Relaxed point defects in Mg2Sn2As3P (C2)

Each is one defect in a periodic cell, named by the atoms that it adds and removes. Nearby atoms may have rearranged, and its site needn't be the most stable one. Unless it was free, the lattice is the bulk crystal's, which may come from another functional.

Co in place of one Sn atom (As18CoMg12P6Sn11, charge -1, atomic moments summing to 1.8 μB), relaxed in r2SCAN+rVV10:
48
Lattice="-3.8848 9.0657 -5.3536 3.8848 9.0657 5.3536 5.4165 0 -10.718" pbc="T T T"
As 2.788 10.841 -12.248
As 2.785 4.574 -12.009
Mg 0.871 9.181 -11.492
As 5.406 7.613 -10.723
As 5.416 13.646 -10.706
Mg 3.437 12.047 -10.036
Mg 3.481 6.009 -9.927
As 1.459 7.624 -9.452
Co 5.961 3.122 -8.696
Sn 6.04 9.126 -8.689
Sn 6.049 15.174 -8.674
P 4.245 4.471 -8.079
P 4.051 10.575 -8.046
P 4.086 16.64 -8.017
Sn 2.191 3.158 -7.438
Sn 2.075 9.125 -7.395
Sn 2.093 15.187 -7.391
As 0.111 4.588 -6.7
As 0.035 10.601 -6.674
As 6.703 7.634 -6.64
Mg 4.692 6.03 -6.147
Mg -2.02 9.061 -6.074
Mg 4.649 12.083 -6.084
As 2.713 1.586 -5.392
As 2.722 7.601 -5.365
As 2.646 13.64 -5.35
Mg 0.74 6.05 -4.623
Mg 7.463 9.129 -4.625
Mg 0.629 12.084 -4.597
As 5.341 4.582 -4.052
As -1.248 7.622 -4.024
As 5.386 10.616 -4.044
Sn 3.31 3.093 -3.332
Sn 3.342 9.134 -3.329
Sn 3.321 15.193 -3.346
P 1.329 4.526 -2.677
P 1.357 10.571 -2.688
P 1.32 16.597 -2.688
Sn -0.662 15.112 -2.063
Sn -0.611 3.035 -1.952
Sn -0.672 9.196 -1.996
As 3.941 7.58 -1.299
Mg 1.926 5.978 -0.68
Mg 1.979 12.099 -0.75
As 0.123 1.729 0.167
Mg 4.624 9.079 0.73
As 2.624 10.645 1.321
As 2.409 4.43 1.403

Co in place of one Sn atom (As18CoMg12P6Sn11, charge +1), loosely relaxed in r2SCAN+rVV10:
48
Lattice="-3.8848 9.0657 -5.3536 3.8848 9.0657 5.3536 5.4165 0 -10.718" pbc="T T T"
As 2.706 10.862 -12.357
As 2.76 4.588 -11.984
Mg 0.851 9.106 -11.468
As 5.508 1.789 -10.417
Mg 3.401 12.107 -10.069
Mg 3.546 6.001 -9.943
As 1.505 7.589 -9.412
Co 5.995 3.157 -8.692
Sn 6.027 9.161 -8.679
Sn 6.046 15.152 -8.679
P 4.307 4.348 -8.091
P 4.014 10.602 -8.102
P 4.094 16.61 -8.014
Sn 2.169 3.063 -7.427
Sn 2.074 9.136 -7.387
Sn 2.089 15.186 -7.381
As 0.155 4.587 -6.712
As 0.009 10.607 -6.686
As 6.711 7.647 -6.65
Mg 4.728 6.024 -6.145
Mg -2.007 9.061 -6.074
Mg 4.616 12.086 -6.118
As 2.732 1.548 -5.373
As 2.725 7.587 -5.392
As 2.633 13.64 -5.347
Mg 0.746 6.053 -4.633
Mg 7.415 9.097 -4.57
Mg 0.637 12.088 -4.625
As 5.358 10.61 -4.076
As 5.309 4.596 -4.041
As -1.273 7.622 -4.041
Sn 3.327 15.183 -3.352
Sn 3.292 3.098 -3.339
Sn 3.328 9.111 -3.349
P 1.331 4.55 -2.673
P 1.376 10.608 -2.696
P 1.316 16.587 -2.68
Sn -0.633 9.211 -2.067
Sn -0.65 15.11 -2.019
Sn -0.61 3.112 -1.915
As 3.957 7.603 -1.304
Mg 1.939 6.022 -0.718
Mg 2.038 12.083 -0.718
As -0.009 7.669 -0.014
As 0.027 13.61 0.007
Mg 4.621 9.067 0.746
As 2.351 4.428 1.406
As 2.654 10.651 1.399

Co in place of one Sn atom (As18CoMg12P6Sn11, charge +3), relaxed in r2SCAN+rVV10:
48
Lattice="-3.8848 9.0657 -5.3536 3.8848 9.0657 5.3536 5.4165 0 -10.718" pbc="T T T"
As 2.734 10.887 -12.392
As 2.746 4.597 -11.979
Mg 0.857 9.098 -11.438
As 5.527 1.83 -10.433
Mg 3.376 12.099 -10.031
Mg 3.558 6.024 -9.947
As 1.517 7.58 -9.389
Co 5.997 3.162 -8.701
Sn 6.025 9.171 -8.697
Sn 6.021 15.139 -8.687
P 4.313 4.328 -8.089
P 4.016 10.597 -8.1
P 4.109 16.623 -7.995
Sn 2.153 3.058 -7.426
Sn 2.051 9.148 -7.386
Sn 2.101 15.207 -7.391
As 0.154 4.615 -6.713
As 6.711 7.674 -6.66
As -0.017 10.613 -6.706
Mg 4.736 6.047 -6.145
Mg -2.014 9.031 -6.136
Mg 4.608 12.075 -6.124
As 2.747 1.548 -5.376
As 2.736 7.595 -5.407
As 2.628 13.656 -5.361
Mg 0.636 12.094 -4.675
Mg 0.728 6.072 -4.633
Mg 7.443 9.071 -4.568
As -1.309 7.627 -4.078
As 5.383 10.615 -4.095
As 5.306 4.612 -4.043
Sn 3.279 3.118 -3.359
Sn 3.335 9.104 -3.366
Sn 3.314 15.186 -3.365
P 1.319 4.556 -2.678
P 1.37 10.616 -2.734
P 1.291 16.58 -2.726
Sn -0.622 9.192 -2.098
Sn -0.663 15.121 -2.034
Sn -0.636 3.119 -1.947
As 3.966 7.624 -1.316
Mg 1.943 6.068 -0.781
Mg 2.039 12.072 -0.758
As -0.005 7.676 -0.031
As 0.018 13.593 -0.031
Mg 4.613 9.091 0.729
As 2.31 4.457 1.391
As 2.641 10.668 1.372

Co in place of one Sn atom (As18CoMg12P6Sn11, charge -3, atomic moments summing to 1.8 μB), relaxed in r2SCAN+rVV10:
48
Lattice="-3.8848 9.0657 -5.3536 3.8848 9.0657 5.3536 5.4165 0 -10.718" pbc="T T T"
As 2.737 10.764 -12.127
As 2.811 4.58 -12.027
Mg 0.859 9.149 -11.445
As 5.385 13.676 -10.736
As 5.508 1.701 -10.563
Mg 3.455 12.034 -10.014
Mg 3.519 5.957 -9.898
As 1.496 7.596 -9.423
Sn 6.036 9.101 -8.685
Sn 6.036 15.184 -8.694
Co 6.004 3.011 -8.646
P 4.294 4.398 -8.098
P 4.075 10.577 -8.011
P 4.067 16.659 -8.029
Sn 2.202 3.229 -7.419
Sn 2.09 9.133 -7.384
Sn 2.095 15.2 -7.396
As 0.054 4.584 -6.679
As 6.705 7.597 -6.658
As 0.069 10.627 -6.659
Mg 4.685 5.984 -6.198
Mg -2.008 9.108 -6.055
Mg 4.69 12.097 -6.059
As 2.691 1.589 -5.391
As 2.732 7.589 -5.361
As 2.687 13.658 -5.351
Mg 7.445 9.141 -4.669
Mg 0.719 6.057 -4.627
Mg 0.602 12.191 -4.601
As 5.345 4.582 -4.059
As -1.247 7.643 -4.004
As 5.38 10.638 -4.015
Sn 3.314 3.088 -3.342
Sn 3.324 9.171 -3.341
Sn 3.327 15.215 -3.327
P 1.33 4.525 -2.695
P 1.318 10.59 -2.724
P 1.36 16.655 -2.677
Sn -0.639 15.111 -2.167
Sn -0.6 2.998 -1.964
Sn -0.702 9.212 -1.948
As 3.935 7.605 -1.323
Mg 1.916 12.098 -0.77
Mg 1.982 5.965 -0.679
As 0.012 7.582 -0.008
Mg 4.619 9.09 0.724
As 2.593 10.634 1.279
As 2.35 4.443 1.358

Co in place of one Sn atom (As18CoMg12P6Sn11, charge -2, atomic moments summing to 2.5 μB), relaxed in r2SCAN+rVV10:
48
Lattice="-3.8848 9.0657 -5.3536 3.8848 9.0657 5.3536 5.4165 0 -10.718" pbc="T T T"
As 2.722 10.755 -12.216
As 2.813 4.579 -12.03
Mg 0.86 9.134 -11.466
As 5.385 13.653 -10.731
As 5.517 1.698 -10.544
Mg 3.42 12.021 -10.073
Mg 3.505 5.986 -9.916
As 1.477 7.599 -9.423
Co 5.983 3.134 -8.679
Sn 6.029 9.117 -8.692
Sn 6.041 15.171 -8.699
P 4.206 4.443 -8.057
P 4.06 10.592 -8.047
P 4.073 16.633 -8.033
Sn 2.165 3.163 -7.413
Sn 2.09 9.136 -7.392
Sn 2.098 15.183 -7.393
As 0.071 4.574 -6.678
As 6.7 7.62 -6.654
As 0.065 10.621 -6.662
Mg 4.687 6.017 -6.16
Mg -1.999 9.099 -6.052
Mg 4.683 12.096 -6.086
As 2.699 1.568 -5.38
As 2.724 7.602 -5.363
As 2.688 13.646 -5.351
Mg 0.735 6.049 -4.623
Mg 7.452 9.133 -4.647
Mg 0.632 12.159 -4.6
As 5.341 4.575 -4.056
As -1.246 7.624 -4.016
As 5.374 10.624 -4.037
Sn 3.31 3.087 -3.336
Sn 3.323 9.161 -3.338
Sn 3.327 15.196 -3.33
P 1.334 4.527 -2.682
P 1.324 10.581 -2.704
P 1.355 16.635 -2.667
Sn -0.637 15.138 -2.109
Sn -0.697 9.196 -1.973
Sn -0.587 3.012 -1.941
As 3.953 7.603 -1.326
Mg 1.988 5.983 -0.683
Mg 1.937 12.089 -0.748
As 0.012 7.593 -0.011
Mg 4.619 9.077 0.733
As 2.614 10.64 1.318
As 2.432 4.49 1.377

Co in place of one Sn atom (As18CoMg12P6Sn11, atomic moments summing to 1 μB), loosely relaxed in r2SCAN+rVV10:
48
Lattice="-3.8848 9.0657 -5.3536 3.8848 9.0657 5.3536 5.4165 0 -10.718" pbc="T T T"
As 2.755 10.922 -12.249
As 2.766 4.578 -12.013
Mg 0.881 9.164 -11.477
As 5.392 7.655 -10.734
As 5.47 1.818 -10.506
Mg 3.443 12.082 -9.999
Mg 3.535 5.969 -9.944
As 1.507 7.598 -9.431
Co 6.002 3.107 -8.703
Sn 6.024 9.135 -8.677
Sn 6.045 15.182 -8.674
P 4.312 4.357 -8.097
P 4.036 10.581 -8.039
P 4.091 16.646 -8.013
Sn 2.191 3.086 -7.436
Sn 2.075 9.12 -7.381
Sn 2.095 15.202 -7.376
As 0.155 4.593 -6.717
As 6.711 7.621 -6.654
As 0.01 10.599 -6.69
Mg 4.737 5.984 -6.15
Mg -2.044 9.088 -6.06
Mg 4.625 12.092 -6.082
As 2.722 1.554 -5.375
As 2.732 7.562 -5.389
As 2.631 13.652 -5.339
Mg 0.729 6.06 -4.627
Mg 7.436 9.109 -4.616
Mg 0.626 12.088 -4.629
As 5.363 10.599 -4.062
As 5.335 4.59 -4.024
As -1.27 7.654 -4.025
Sn 3.329 9.104 -3.35
Sn 3.298 3.099 -3.342
Sn 3.327 15.204 -3.349
P 1.322 4.539 -2.684
P 1.372 10.597 -2.712
P 1.317 16.602 -2.67
Sn -0.632 3.071 -1.984
Sn -0.658 9.244 -2.028
Sn -0.641 15.093 -2.033
As 3.936 7.586 -1.3
Mg 2.02 12.094 -0.755
Mg 1.916 5.994 -0.701
As 0.034 13.628 0.024
Mg 4.619 9.065 0.738
As 2.623 10.632 1.331
As 2.352 4.416 1.415

Co in place of one Sn atom (As18CoMg12P6Sn11, charge +2, atomic moments summing to 0.8 μB), relaxed in r2SCAN+rVV10:
48
Lattice="-3.8848 9.0657 -5.3536 3.8848 9.0657 5.3536 5.4165 0 -10.718" pbc="T T T"
As 2.721 10.865 -12.371
As 2.757 4.579 -11.97
Mg 0.847 9.098 -11.448
As 5.517 1.807 -10.419
Mg 3.39 12.106 -10.044
Mg 3.551 6.016 -9.942
As 1.507 7.584 -9.4
Co 5.998 3.163 -8.69
Sn 6.029 9.168 -8.679
Sn 6.043 15.139 -8.672
P 4.3 4.325 -8.086
P 4.012 10.595 -8.098
P 4.105 16.607 -8
Sn 2.149 3.051 -7.416
Sn 2.065 9.136 -7.384
Sn 2.09 15.189 -7.383
As 0.151 4.594 -6.705
As -0.003 10.606 -6.691
As 6.707 7.656 -6.65
Mg 4.722 6.041 -6.143
Mg -2.007 9.042 -6.096
Mg 4.609 12.077 -6.118
As 2.739 1.548 -5.366
As 2.721 7.593 -5.389
As 2.632 13.644 -5.351
Mg 0.741 6.057 -4.63
Mg 7.427 9.078 -4.56
Mg 0.646 12.083 -4.647
As -1.289 7.622 -4.05
As 5.371 10.61 -4.082
As 5.303 4.601 -4.046
Sn 3.332 9.109 -3.351
Sn 3.325 15.178 -3.353
Sn 3.289 3.105 -3.339
P 1.331 4.555 -2.671
P 1.376 10.614 -2.704
P 1.311 16.581 -2.695
Sn -0.617 9.194 -2.075
Sn -0.649 15.121 -2.005
Sn -0.612 3.119 -1.929
As 3.968 7.616 -1.305
Mg 1.952 6.04 -0.741
Mg 2.04 12.077 -0.724
As 0.003 7.668 -0.012
As 0.023 13.594 0.002
Mg 4.619 9.074 0.747
As 2.345 4.435 1.418
As 2.653 10.655 1.396

Li in place of one Mg atom (As18LiMg11P6Sn12, charge +1), relaxed in r2SCAN+rVV10:
48
Lattice="-3.8848 9.0657 -5.3536 3.8848 9.0657 5.3536 5.4165 0 -10.718" pbc="T T T"
As 2.767 10.702 -12.068
As 2.893 4.415 -12.008
Li 0.646 9.603 -11.685
As 5.356 7.626 -10.606
As 1.024 7.519 -10.461
Mg 3.289 6.1 -10.098
Mg 3.453 12.124 -10.038
Sn 6.027 3.203 -8.692
Sn 6.129 9.12 -8.595
Sn 6.141 15.055 -8.592
P 4.013 4.656 -8.1
P 4.134 10.631 -8.085
Sn 2.065 3.211 -7.381
P 4.235 16.373 -7.428
Sn 2.032 15.007 -7.325
Sn 2.243 9.462 -7.068
As 0.083 4.788 -6.853
As -0.023 10.571 -6.803
As 6.798 7.68 -6.49
Mg 4.732 6.123 -6.166
Mg -1.915 8.916 -6.061
Mg 4.707 12.062 -6.026
As 2.63 1.682 -5.385
As 2.521 13.353 -5.396
As 2.745 7.63 -5.333
Mg 0.718 6.069 -4.653
Mg 0.522 11.94 -4.574
Mg 7.532 9.053 -4.267
As 5.342 4.617 -4.118
As 5.447 10.601 -3.985
As -1.239 7.603 -3.919
Sn 3.207 15.135 -3.657
Sn 3.286 3.186 -3.409
Sn 3.393 9.157 -3.27
P 1.329 4.579 -2.665
P 1.361 16.612 -2.74
P 1.387 10.571 -2.635
Sn -0.521 2.967 -2.024
Sn -0.584 15.198 -1.998
Sn -0.615 9.188 -1.923
As 3.987 7.558 -1.301
Mg 2.038 12.199 -0.781
Mg 1.895 6.114 -0.729
As 0.027 13.669 0.037
As 0.112 1.528 0.072
Mg 4.647 9.093 0.706
As 2.61 4.673 1.31
As 2.642 10.635 1.259

Li in place of one Mg atom (As18LiMg11P6Sn12, atomic moments summing to 0.6 μB), loosely relaxed in r2SCAN+rVV10:
48
Lattice="-3.8848 9.0657 -5.3536 3.8848 9.0657 5.3536 5.4165 0 -10.718" pbc="T T T"
As 2.923 10.487 -12.121
Li 0.751 9.174 -11.614
As 5.454 7.371 -10.562
As 5.32 13.651 -10.51
Mg 3.388 11.999 -10.006
Mg 3.345 5.929 -9.927
As 1.381 7.608 -9.549
As 1.431 13.553 -9.389
Sn 6.049 9.029 -8.622
Sn 5.81 15.256 -8.454
P 4.513 2.555 -8.219
P 4.064 10.472 -8.069
P 3.591 4.396 -7.79
Sn 2.28 15.348 -7.603
Sn 2.091 9.023 -7.472
Sn 1.571 3.006 -7.126
As 0.158 10.566 -6.657
As 6.684 13.505 -6.62
As 6.705 7.615 -6.503
Mg -1.64 8.787 -6.111
Mg 4.657 11.988 -6.112
Mg 4.696 5.994 -6.02
As 2.774 13.692 -5.583
As 2.639 7.48 -5.423
As 2.653 1.438 -5.346
Mg 0.706 5.889 -4.659
Mg 0.975 12.036 -4.661
Mg 7.353 9.35 -4.521
As -0.905 13.759 -4.038
As -1.278 7.385 -3.947
As 5.154 10.6 -3.936
Sn -2.472 11.789 -3.673
Sn 3.287 15.129 -3.484
Sn 3.311 2.973 -3.336
Sn 3.22 8.978 -3.344
P 1.367 4.439 -2.7
P 1.263 10.432 -2.677
P 1.355 16.565 -2.706
Sn -0.603 3.012 -2.078
Sn -0.56 8.838 -1.948
Sn -0.564 15.166 -1.84
As 3.959 7.495 -1.364
As 3.522 13.684 -1.319
Mg 2 5.927 -0.765
Mg 1.677 11.977 -0.704
As 0.242 1.304 -0.229
Mg 4.557 8.966 0.713
As 2.579 10.549 1.278

Li in place of one Mg atom (As36LiMg23P12Sn24, charge -1), relaxed in r2SCAN+rVV10:
96
Lattice="-1.1765 9.0657 -10.7126 13.1861 -6.0438 -0.0109 -7.7696 -6.0438 -10.7071" pbc="T T T"
As 0.287 -1.446 -20.101
As -6.318 1.56 -20.095
P 2.9 -4.495 -18.702
P -3.703 -1.504 -18.747
Sn 0.931 0.049 -18.05
Sn -5.723 3.122 -18.078
As 5.41 -1.513 -17.374
As -1.094 1.566 -17.387
Li 3.487 -3.029 -16.835
Mg -3.097 0.011 -16.8
As 1.626 -1.502 -16.093
As -5.07 1.559 -16.077
Mg -0.375 -2.994 -15.351
Mg 6.14 -0.023 -15.376
Mg -7.069 0.04 -15.32
Mg -0.434 3.028 -15.333
As 4.126 -4.414 -14.835
As -2.413 -1.467 -14.76
As -2.436 4.587 -14.752
As 4.158 1.557 -14.748
Sn 2.183 -5.944 -14.068
Sn 2.131 0.045 -14.078
Sn -4.465 3.093 -14.054
Sn -4.444 -2.941 -14.05
P 0.185 -4.525 -13.398
P -6.42 -1.498 -13.396
P 6.759 -1.5 -13.399
P 0.185 1.519 -13.388
Sn 4.786 -2.975 -12.783
Sn 4.801 -8.992 -12.73
Sn -1.783 -5.961 -12.74
Sn -1.79 0.075 -12.747
Sn 4.802 3.088 -12.747
Sn -1.799 6.111 -12.727
As 2.784 -7.49 -12.046
As -3.807 -4.472 -12.031
As 2.798 -1.446 -12.035
As -3.811 1.565 -12.034
As 9.383 1.579 -12.023
As 2.794 4.594 -12.033
Mg 7.375 -6.039 -11.454
Mg 0.804 -3.012 -11.457
Mg 7.384 0.004 -11.456
Mg 0.8 -9.058 -11.44
Mg -5.803 -6.036 -11.429
Mg 0.796 3.029 -11.448
As 5.422 -10.515 -10.71
As -1.17 -7.498 -10.716
As 5.407 -4.479 -10.729
As -1.173 -1.463 -10.721
As 5.423 1.57 -10.713
As -1.164 4.582 -10.708
Mg 3.453 -6.043 -9.984
Mg -3.144 -3.012 -9.972
Mg 3.458 0.008 -9.984
Mg -3.142 3.032 -9.982
Mg 3.453 6.06 -9.978
Mg 10.062 3.023 -9.946
As 8.034 -7.505 -9.402
As 1.451 -4.481 -9.399
As 8.043 -1.459 -9.399
As 1.456 1.565 -9.392
Sn -0.569 -5.971 -8.68
Sn 6.03 -2.955 -8.705
Sn -0.567 0.075 -8.694
Sn 6.048 3.099 -8.687
Sn -0.597 6.145 -8.681
Sn 6.031 -9.013 -8.648
P 4.054 -7.546 -8.038
P -2.543 -4.53 -8.032
P 4.065 -1.502 -8.034
P -2.533 1.525 -8.029
Sn 8.684 -5.976 -7.391
Sn 2.094 -2.951 -7.385
Sn 8.723 0.09 -7.402
Sn 2.088 3.106 -7.379
As 6.672 -4.473 -6.677
As 0.078 -1.451 -6.674
As 6.688 1.565 -6.677
As 0.08 4.602 -6.679
Mg 4.68 -6.046 -6.092
Mg -1.925 -3.016 -6.093
Mg 11.27 -3.004 -6.095
Mg 4.689 0.015 -6.096
As 9.292 -7.506 -5.36
As 2.714 -4.481 -5.357
As 9.299 -1.455 -5.365
As 2.714 1.563 -5.364
Mg 7.347 -3.011 -4.625
Mg 0.747 0.013 -4.62
As 11.93 -4.478 -4.045
As 5.341 -1.456 -4.043
Sn 9.913 -5.973 -3.335
Sn 3.321 -2.943 -3.332
P 7.946 -4.523 -2.677
P 1.348 -1.501 -2.672

Ge in place of one As atom (As17GeMg12P6Sn12, charge +1), loosely relaxed in r2SCAN+rVV10:
48
Lattice="-3.8848 9.0657 -5.3536 3.8848 9.0657 5.3536 5.4165 0 -10.718" pbc="T T T"
Ge 3.33 11.304 -12.292
As 2.75 4.584 -12.03
Mg 0.833 9.284 -11.516
As 5.45 13.701 -10.604
Mg 3.391 6.142 -10.064
Mg 3.458 12.245 -9.79
As 1.42 7.729 -9.477
Sn 5.51 2.871 -8.824
Sn 6.04 9.136 -8.749
Sn 6.083 15.254 -8.642
P 3.849 4.572 -8.133
P 4.07 10.555 -8.041
P 4.121 16.72 -8.017
Sn 1.93 3.123 -7.385
Sn 2.099 9.118 -7.377
Sn 2.145 15.245 -7.336
As -0.011 4.68 -6.671
As 6.602 7.557 -6.747
As 0.069 10.602 -6.688
Mg 4.651 5.958 -6.172
Mg -1.921 9.014 -6.138
Mg 4.667 12.04 -6.068
As 2.73 1.655 -5.373
As 2.727 7.536 -5.399
As 2.701 13.641 -5.365
Mg 7.276 8.985 -4.691
Mg 0.768 6.044 -4.573
Mg 0.791 12 -4.64
As -1.213 7.629 -4.053
As 5.312 4.673 -4.001
As 5.337 10.573 -4.017
As -1.339 13.102 -3.499
Sn 3.306 15.227 -3.389
Sn 3.328 3.131 -3.296
Sn 3.376 9.008 -3.341
P 1.502 10.525 -2.731
P 1.28 16.585 -2.734
P 1.351 4.541 -2.601
Sn -0.684 3.12 -2.12
Sn -0.519 9.186 -2.097
Sn -0.646 15.139 -1.926
As 3.963 7.548 -1.238
Mg 1.908 12.117 -0.809
Mg 1.989 5.916 -0.585
As -0.11 1.451 -0.219
As 0.03 7.592 -0.039
Mg 4.649 9.117 0.72
As 2.61 10.654 1.225

Ge in place of one As atom (As35GeMg24P12Sn24, charge -1), relaxed in r2SCAN+rVV10:
96
Lattice="-1.1765 9.0657 -10.7126 13.1861 -6.0438 -0.0109 -7.7696 -6.0438 -10.7071" pbc="T T T"
As 0.264 -1.461 -20.106
As -6.293 1.55 -20.09
P 2.869 -4.533 -18.739
P -3.726 -1.508 -18.734
Sn 0.93 0.091 -18.111
Sn -5.696 3.113 -18.085
As 5.499 -1.419 -17.381
As -1.102 1.564 -17.39
Mg 3.513 -2.991 -16.822
Mg -3.1 0.01 -16.799
As 1.529 -1.451 -16.082
As -5.058 1.573 -16.073
Mg -0.432 -3.006 -15.34
Mg -7.022 0.018 -15.335
Mg 6.173 0.01 -15.332
Mg -0.432 3.027 -15.341
As 4.16 -4.469 -14.774
As -2.434 -1.457 -14.752
As -2.43 4.588 -14.754
As 4.166 1.564 -14.749
Sn 2.145 0.071 -14.051
Sn 2.156 -5.968 -14.042
Sn -4.465 -2.934 -14.031
Sn -4.448 3.095 -14.042
P 0.187 -4.514 -13.406
P -6.433 -1.494 -13.407
P 6.766 -1.509 -13.387
P 0.177 1.52 -13.39
Sn 4.837 -9.054 -12.673
Sn -1.781 -5.956 -12.744
Sn 4.798 -2.961 -12.746
Sn -1.796 0.072 -12.737
Sn 4.807 3.095 -12.736
Sn -1.794 6.127 -12.741
As 2.815 -7.496 -12.059
As 9.356 1.551 -12.057
As -3.797 -4.476 -12.03
As 2.787 -1.455 -12.031
As -3.811 1.567 -12.026
As 2.789 4.591 -12.031
Mg 7.385 -6.062 -11.456
Mg 0.787 -3.016 -11.451
Mg 7.372 0 -11.45
Mg 0.823 -9.042 -11.45
Mg -5.776 -6.057 -11.444
Mg 0.789 3.033 -11.446
Ge 5.413 -10.644 -10.721
As -1.166 -7.5 -10.723
As 5.413 -4.495 -10.719
As -1.181 -1.463 -10.713
As 5.415 1.566 -10.707
As -1.176 4.594 -10.718
Mg 3.448 -6.066 -9.98
Mg -3.171 -2.998 -9.973
Mg 3.451 0.008 -9.979
Mg -3.139 3.036 -9.983
Mg 10.016 3.006 -9.984
Mg 3.469 6.048 -9.976
As 8.021 -7.496 -9.383
As 1.453 -4.485 -9.405
As 8.042 -1.459 -9.399
As 1.451 1.566 -9.395
Sn 5.998 -9.056 -8.769
Sn -0.57 -5.969 -8.69
Sn 6.026 -2.959 -8.695
Sn -0.567 0.073 -8.69
Sn 6.019 3.103 -8.679
Sn -0.565 6.131 -8.693
P 4.081 -7.542 -8.021
P -2.538 -4.519 -8.039
P 4.057 -1.508 -8.037
P -2.528 1.529 -8.041
Sn 8.688 -5.968 -7.402
Sn 2.086 -2.957 -7.389
Sn 8.683 0.059 -7.373
Sn 2.075 3.094 -7.371
As 6.679 -4.468 -6.672
As 0.08 -1.451 -6.669
As 6.667 1.562 -6.674
As 0.063 4.599 -6.675
Mg 4.687 -6.04 -6.094
Mg -1.925 -3.011 -6.093
Mg 11.26 -3.012 -6.104
Mg 4.669 0.004 -6.091
As 9.302 -7.491 -5.367
As 2.717 -4.491 -5.369
As 9.296 -1.465 -5.35
As 2.708 1.564 -5.352
Mg 7.339 -3.018 -4.613
Mg 0.728 0.024 -4.612
As 11.929 -4.448 -4.059
As 5.34 -1.459 -4.043
Sn 9.937 -5.956 -3.352
Sn 3.321 -2.956 -3.344
P 7.955 -4.527 -2.672
P 1.362 -1.51 -2.688

Ge in place of one As atom (As35GeMg24P12Sn24, atomic moments summing to 0.5 μB), relaxed in r2SCAN+rVV10:
96
Lattice="-1.1765 9.0657 -10.7126 13.1861 -6.0438 -0.0109 -7.7696 -6.0438 -10.7071" pbc="T T T"
As 0.349 -1.454 -20.129
As -6.303 1.546 -20.068
P 2.9 -4.554 -18.699
P -3.683 -1.509 -18.748
Sn 0.934 0.084 -18.093
Sn -5.687 3.121 -18.076
As 5.502 -1.419 -17.364
As -1.101 1.557 -17.395
Mg 3.517 -2.99 -16.794
Mg -3.097 0.004 -16.798
As 1.533 -1.453 -16.069
As -5.063 1.566 -16.076
Mg -0.433 -3.005 -15.33
Mg -7.037 0.028 -15.344
Mg 6.174 0.02 -15.316
Mg -0.431 3.021 -15.344
As 4.144 -4.47 -14.751
As -2.439 4.572 -14.77
As -2.438 -1.461 -14.746
As 4.164 1.569 -14.747
Sn 2.124 -5.956 -14.035
Sn -4.468 -2.938 -14.042
Sn 2.145 0.077 -14.043
Sn -4.454 3.089 -14.046
P 0.143 -4.516 -13.381
P -6.418 -1.472 -13.41
P 6.77 -1.509 -13.385
P 0.172 1.52 -13.392
Sn -1.8 6.097 -12.758
Sn 4.811 -8.975 -12.742
Sn -1.829 -5.965 -12.721
Sn 4.794 -2.949 -12.736
Sn -1.799 0.075 -12.737
Sn 4.801 3.1 -12.736
As 9.375 1.556 -12.078
As 2.79 -7.478 -12.04
As -3.877 -4.474 -12.006
As 2.785 -1.447 -12.025
As -3.813 1.57 -12.028
As 2.784 4.598 -12.032
Mg 0.807 -9.044 -11.451
Mg -5.793 -6.18 -11.461
Mg 7.38 -6.04 -11.451
Mg 7.379 0.005 -11.45
Mg 0.789 3.032 -11.452
Mg 0.787 -3.009 -11.446
Ge 5.43 -10.534 -10.728
As -1.174 -7.5 -10.71
As 5.418 -4.477 -10.713
As -1.183 -1.459 -10.717
As 5.424 1.57 -10.715
As -1.179 4.587 -10.719
Mg 3.456 -6.037 -9.975
Mg -3.161 -3 -9.971
Mg 3.457 0.014 -9.976
Mg 10.043 2.892 -9.968
Mg -3.146 3.035 -9.984
Mg 3.467 6.046 -9.976
As 8.032 -7.489 -9.387
As 1.454 -4.477 -9.402
As 8.047 -1.449 -9.398
As 1.453 1.566 -9.405
Sn 6.006 -8.985 -8.692
Sn -0.565 -5.965 -8.687
Sn 6.031 -2.945 -8.69
Sn -0.567 0.076 -8.694
Sn 6.071 3.103 -8.705
Sn -0.556 6.1 -8.682
P 4.061 -7.518 -8.009
P -2.534 -4.518 -8.038
P 4.063 -1.497 -8.033
P -2.531 1.528 -8.047
Sn 8.688 -5.959 -7.391
Sn 2.089 -2.943 -7.39
Sn 8.678 0.058 -7.367
Sn 2.107 3.089 -7.391
As 6.679 -4.461 -6.671
As 0.075 -1.449 -6.677
As 6.678 1.579 -6.679
As 0.091 4.579 -6.673
Mg 4.689 -6.023 -6.079
Mg -1.924 -3.006 -6.095
Mg 11.262 -3.008 -6.117
Mg 4.678 0.016 -6.094
As 9.302 -7.489 -5.365
As 2.706 -4.488 -5.375
As 2.711 1.565 -5.36
As 9.302 -1.462 -5.346
Mg 7.335 -3.008 -4.613
Mg 0.725 0.03 -4.636
As 11.927 -4.445 -4.07
As 5.332 -1.448 -4.04
Sn 9.924 -5.942 -3.36
Sn 3.324 -2.964 -3.355
P 7.946 -4.52 -2.674
P 1.337 -1.531 -2.73
